Relaxed crystal structures

La4Ru3 (I-43d), relaxed in r2SCAN:
{"group": "I-43d", "cell": {"a": 8.863}, "sites": [["La", "16c", 0.0554, 0.0554, 0.0554], ["Ru", "12a", 0.375, 0, 0.25]]}

La4RuPb2 (I-42d), relaxed in r2SCAN:
{"group": "I-42d", "cell": {"a": 9.365, "c": 10.191}, "sites": [["La", "16e", 0.0633, 0.284, 0.9489], ["Ru", "4a", 0, 0, 0], ["Pb", "8d", 0.3983, 0.25, 0.125]]}

La4PaRu2 (C2/c), relaxed in r2SCAN:
{"group": "C2/c", "cell": {"a": 17.487, "b": 6.707, "c": 7.04, "beta": 100.26}, "sites": [["Pa", "4e", 0, 0.0878, 0.25], ["La", "8f", 0.0904, 0.3803, 0.922], ["La", "8f", 0.2126, 0.0613, 0.3295], ["Ru", "8f", 0.0896, 0.1664, 0.5422]]}

La4URu2 (C2/c), relaxed in r2SCAN:
{"group": "C2/c", "cell": {"a": 17.497, "b": 6.647, "c": 7.087, "beta": 101.53}, "sites": [["U", "4e", 0, 0.0994, 0.25], ["La", "8f", 0.0882, 0.3723, 0.9278], ["La", "8f", 0.2134, 0.0603, 0.3261], ["Ru", "8f", 0.0897, 0.1625, 0.5326]]}

La3URu3 (R3c), relaxed in r2SCAN:
{"group": "R3c", "cell": {"a": 12.547, "c": 8.084}, "sites": [["U", "6a", 0, 0, 0], ["La", "18b", 0.1998, 0.9144, 0.2816], ["Ru", "18b", 0.8464, 0.8097, 0.9302]]}

La2URu3 (P63/mmc), relaxed in r2SCAN:
{"group": "P6_3/mmc", "cell": {"a": 6.05, "c": 7.946}, "sites": [["La", "4f", "1/3", "2/3", 0.0564], ["U", "2a", 0, 0, 0], ["Ru", "6h", 0.8426, 0.6852, 0.25]]}

La4PaCoRu (Cc), relaxed in r2SCAN:
{"group": "Cc", "cell": {"a": 17.384, "b": 6.66, "c": 6.942, "beta": 100.64}, "sites": [["Pa", "4a", 0, 0.0888, 0.25], ["La", "4a", 0.0937, 0.3774, 0.9326], ["La", "4a", 0.9126, 0.3826, 0.5882], ["La", "4a", 0.2169, 0.0647, 0.3446], ["La", "4a", 0.7926, 0.0608, 0.1937], ["Ru", "4a", 0.0903, 0.1677, 0.5497], ["Co", "4a", 0.9152, 0.1557, 0.9756]]}

La2ScRu (Pnma), relaxed in PBEsol:
{"group": "Pnma", "cell": {"a": 7.155, "b": 9.475, "c": 6.15}, "sites": [["Sc", "4c", 0.0474, 0.25, 0.8446], ["La", "8d", 0.1817, 0.0656, 0.3305], ["Ru", "4c", 0.88, 0.25, 0.4696]]}

La5Ru2Bi (I4/mcm), relaxed in PBEsol:
{"group": "I4/mcm", "cell": {"a": 7.988, "c": 13.927}, "sites": [["La", "16l", 0.1583, 0.6583, 0.1307], ["La", "4c", 0, 0, 0], ["Ru", "8h", 0.3561, 0.8561, 0], ["Bi", "4a", 0, 0, 0.25]]}

La2URu3 (P63/mmc), relaxed in PBEsol:
{"group": "P6_3/mmc", "cell": {"a": 5.914, "c": 7.954}, "sites": [["La", "4f", "1/3", "2/3", 0.0609], ["U", "2a", 0, 0, 0], ["Ru", "6h", 0.8399, 0.6798, 0.25]]}

La4UReRu (Cc), relaxed in r2SCAN:
{"group": "Cc", "cell": {"a": 17.172, "b": 6.735, "c": 7.071, "beta": 99.98}, "sites": [["U", "4a", 0, 0.0891, 0.25], ["La", "4a", 0.0869, 0.3677, 0.9211], ["La", "4a", 0.9114, 0.3663, 0.5768], ["La", "4a", 0.2157, 0.067, 0.3146], ["La", "4a", 0.7863, 0.0602, 0.177], ["Ru", "4a", 0.0912, 0.167, 0.5256], ["Re", "4a", 0.9081, 0.1773, 0.958]]}

La6RuPt (P21/m), relaxed in r2SCAN:
{"group": "P2_1/m", "cell": {"a": 7.394, "b": 10.233, "c": 6.735, "beta": 88.54}, "sites": [["La", "2e", 0.0364, 0.25, 0.8521], ["La", "2e", 0.5597, 0.25, 0.6329], ["La", "4f", 0.156, 0.0701, 0.3321], ["La", "4f", 0.6651, 0.0641, 0.1772], ["Ru", "2e", 0.8665, 0.25, 0.4222], ["Pt", "2e", 0.3771, 0.25, 0.0565]]}

La6RuPt (P21/m), relaxed in PBEsol:
{"group": "P2_1/m", "cell": {"a": 7.286, "b": 9.968, "c": 6.517, "beta": 88.76}, "sites": [["La", "2e", 0.0272, 0.25, 0.8535], ["La", "2e", 0.5469, 0.25, 0.6306], ["La", "4f", 0.1614, 0.0669, 0.3387], ["La", "4f", 0.6734, 0.0613, 0.1698], ["Ru", "2e", 0.8687, 0.25, 0.4106], ["Pt", "2e", 0.3781, 0.25, 0.0623]]}

LaRu (Pnma), relaxed in r2SCAN:
{"group": "Pnma", "cell": {"a": 8.573, "b": 4.451, "c": 5.376}, "sites": [["La", "4c", 0.1736, 0.25, 0.0551], ["Ru", "4c", 0.0243, 0.25, 0.5703]]}
